Relaxed structures: Rh(111) on SiO2(001) (α-cristobalite structure)

The metal film is strained to fit the substrate, and the learned potential PET-MAD placed it. DFT then relaxed the substrate's upper half and the film's two nearest planes, with the rest of the film rigid.

The substrate's slab alone (64 O and 32 Si atoms), relaxed in r2SCAN+rVV10:
96
Lattice="4.8969 0 0 0 19.5878 0 0 0 31.7776" pbc="T T F"
O 1.147 1.602 5.5
O 1.147 6.499 5.5
O 1.147 11.396 5.5
O 1.147 16.293 5.5
Si 1.541 2.886 6.191
Si 1.541 7.783 6.191
Si 1.541 12.68 6.191
Si 1.541 17.577 6.191
O 3.012 3.51 6.319
O 3.012 8.407 6.319
O 3.012 13.304 6.319
O 3.012 18.201 6.319
O 0.602 3.776 7.143
O 0.602 8.673 7.143
O 0.602 13.57 7.143
O 0.602 18.467 7.143
Si 3.949 3.969 7.555
Si 3.949 8.866 7.555
Si 3.949 13.763 7.555
Si 3.949 18.66 7.555
O 3.718 0.605 7.981
O 3.718 5.502 7.981
O 3.718 10.399 7.981
O 3.718 15.296 7.981
O 3.603 3.058 8.854
O 3.603 7.955 8.854
O 3.603 12.852 8.854
O 3.603 17.749 8.854
Si 3.369 1.516 9.265
Si 3.369 6.412 9.265
Si 3.369 11.309 9.265
Si 3.369 16.206 9.265
O 1.819 1.313 9.672
O 1.819 6.21 9.672
O 1.819 11.107 9.672
O 1.819 16.003 9.672
O 4.269 1.137 10.552
O 4.269 6.034 10.552
O 4.269 10.931 10.552
O 4.269 15.828 10.552
Si 0.919 0.921 10.955
Si 0.919 5.818 10.955
Si 0.919 10.715 10.955
Si 0.919 15.612 10.955
O 1.147 4.272 11.356
O 1.147 9.169 11.356
O 1.147 14.066 11.356
O 1.147 18.963 11.356
O 1.282 1.828 12.244
O 1.289 6.721 12.242
O 1.291 11.616 12.241
O 1.292 16.515 12.241
Si 1.519 3.373 12.646
Si 1.523 8.267 12.642
Si 1.53 13.161 12.638
Si 1.524 18.059 12.643
O 3.071 8.484 13.044
O 3.08 13.368 13.035
O 3.071 18.279 13.043
O 3.061 3.589 13.063
O 0.615 3.786 13.919
O 0.624 8.658 13.925
O 0.634 13.551 13.924
O 0.624 18.439 13.931
Si 3.964 3.976 14.343
Si 3.97 8.868 14.328
Si 3.978 13.754 14.32
Si 3.97 18.641 14.336
O 3.742 10.414 14.733
O 3.743 15.3 14.719
O 3.709 0.592 14.753
O 3.704 5.509 14.77
O 3.66 3.04 15.625
O 3.612 7.967 15.616
O 3.623 12.856 15.611
O 3.589 17.73 15.61
Si 3.394 11.32 16.036
Si 3.385 16.19 16.029
Si 3.98 1.522 16.057
Si 3.368 6.439 16.059
O 1.844 11.121 16.445
O 1.839 15.971 16.439
O 0.633 1.38 16.494
O 1.818 6.263 16.474
O 3.045 1.026 17.275
O 4.304 5.997 17.299
O 4.329 10.863 17.273
O 4.322 15.728 17.262
Si 1.573 0.402 17.355
Si 0.878 5.369 17.419
Si 0.905 10.241 17.407
Si 0.89 15.09 17.388
O 1.161 18.665 17.955
O 1.259 4.067 18.085
O 1.298 8.961 18.106
O 1.269 13.8 18.081

The substrate's slab alone (64 O and 32 Si atoms), relaxed in r2SCAN+rVV10:
96
Lattice="4.8969 0 0 0 19.5878 0 0 0 31.7776" pbc="T T F"
O 1.147 1.602 5.5
O 1.147 6.499 5.5
O 1.147 11.396 5.5
O 1.147 16.293 5.5
Si 1.541 2.886 6.191
Si 1.541 7.783 6.191
Si 1.541 12.68 6.191
Si 1.541 17.577 6.191
O 3.012 3.51 6.319
O 3.012 8.407 6.319
O 3.012 13.304 6.319
O 3.012 18.201 6.319
O 0.602 3.776 7.143
O 0.602 8.673 7.143
O 0.602 13.57 7.143
O 0.602 18.467 7.143
Si 3.949 3.969 7.555
Si 3.949 8.866 7.555
Si 3.949 13.763 7.555
Si 3.949 18.66 7.555
O 3.718 0.605 7.981
O 3.718 5.502 7.981
O 3.718 10.399 7.981
O 3.718 15.296 7.981
O 3.603 3.058 8.854
O 3.603 7.955 8.854
O 3.603 12.852 8.854
O 3.603 17.749 8.854
Si 3.369 1.516 9.265
Si 3.369 6.412 9.265
Si 3.369 11.309 9.265
Si 3.369 16.206 9.265
O 1.819 1.313 9.672
O 1.819 6.21 9.672
O 1.819 11.107 9.672
O 1.819 16.003 9.672
O 4.269 1.137 10.552
O 4.269 6.034 10.552
O 4.269 10.931 10.552
O 4.269 15.828 10.552
Si 0.919 0.921 10.955
Si 0.919 5.818 10.955
Si 0.919 10.715 10.955
Si 0.919 15.612 10.955
O 1.147 4.272 11.356
O 1.147 9.169 11.356
O 1.147 14.066 11.356
O 1.147 18.963 11.356
O 1.301 1.824 12.239
O 1.301 6.721 12.239
O 1.301 11.618 12.239
O 1.301 16.515 12.239
Si 1.528 3.37 12.64
Si 1.528 8.267 12.64
Si 1.528 13.164 12.64
Si 1.528 18.061 12.64
O 3.076 3.586 13.044
O 3.076 8.483 13.044
O 3.076 13.38 13.044
O 3.076 18.276 13.044
O 0.629 3.761 13.924
O 0.629 8.658 13.924
O 0.629 13.555 13.924
O 0.629 18.452 13.924
Si 3.975 3.964 14.33
Si 3.975 8.861 14.33
Si 3.975 13.758 14.33
Si 3.975 18.655 14.33
O 3.74 0.611 14.741
O 3.74 5.507 14.741
O 3.74 10.405 14.741
O 3.74 15.301 14.741
O 3.627 3.055 15.615
O 3.627 7.951 15.615
O 3.627 12.848 15.615
O 3.627 17.745 15.615
Si 3.396 1.52 16.041
Si 3.396 6.417 16.041
Si 3.396 11.314 16.041
Si 3.396 16.21 16.041
O 1.848 1.327 16.454
O 1.848 6.224 16.454
O 1.848 11.121 16.454
O 1.848 16.018 16.454
O 4.334 1.06 17.274
O 4.334 5.957 17.274
O 4.334 10.854 17.274
O 4.334 15.751 17.274
Si 0.907 0.433 17.401
Si 0.907 5.33 17.401
Si 0.907 10.227 17.401
Si 0.907 15.124 17.401
O 1.299 4.039 18.086
O 1.299 8.936 18.086
O 1.299 13.833 18.086
O 1.299 18.73 18.086

The strained film alone (56 Rh atoms), relaxed in r2SCAN+rVV10:
56
Lattice="4.8969 0 0 0 19.5878 0 0 0 31.7776" pbc="T T F"
Rh 0.322 0.643 20.373
Rh 2.77 2.042 20.373
Rh 0.322 3.441 20.373
Rh 2.77 4.84 20.373
Rh 0.322 6.239 20.373
Rh 2.77 7.638 20.373
Rh 0.322 9.037 20.373
Rh 2.77 10.437 20.373
Rh 0.322 11.836 20.373
Rh 2.77 13.235 20.373
Rh 0.322 14.634 20.373
Rh 2.77 16.033 20.373
Rh 0.322 17.432 20.373
Rh 2.77 18.831 20.373
Rh 1.946 0.642 22.459
Rh 4.394 2.041 22.459
Rh 1.946 3.441 22.459
Rh 4.394 4.84 22.459
Rh 1.946 6.239 22.459
Rh 4.394 7.638 22.459
Rh 1.946 9.037 22.459
Rh 4.394 10.436 22.459
Rh 1.946 11.835 22.459
Rh 4.394 13.234 22.459
Rh 1.946 14.634 22.459
Rh 4.394 16.033 22.459
Rh 1.946 17.432 22.459
Rh 4.394 18.831 22.459
Rh 3.573 0.642 24.534
Rh 1.125 2.042 24.534
Rh 3.573 3.441 24.534
Rh 1.125 4.84 24.534
Rh 3.573 6.239 24.534
Rh 1.125 7.638 24.534
Rh 3.573 9.037 24.534
Rh 1.125 10.436 24.534
Rh 3.573 11.835 24.534
Rh 1.125 13.235 24.534
Rh 3.573 14.634 24.534
Rh 1.125 16.033 24.534
Rh 3.573 17.432 24.534
Rh 1.125 18.831 24.534
Rh 0.308 0.643 26.721
Rh 2.757 2.042 26.721
Rh 0.308 3.441 26.721
Rh 2.757 4.84 26.721
Rh 0.308 6.239 26.721
Rh 2.757 7.638 26.721
Rh 0.308 9.037 26.721
Rh 2.757 10.436 26.721
Rh 0.308 11.835 26.721
Rh 2.757 13.235 26.721
Rh 0.308 14.634 26.721
Rh 2.757 16.033 26.721
Rh 0.308 17.432 26.721
Rh 2.757 18.831 26.721
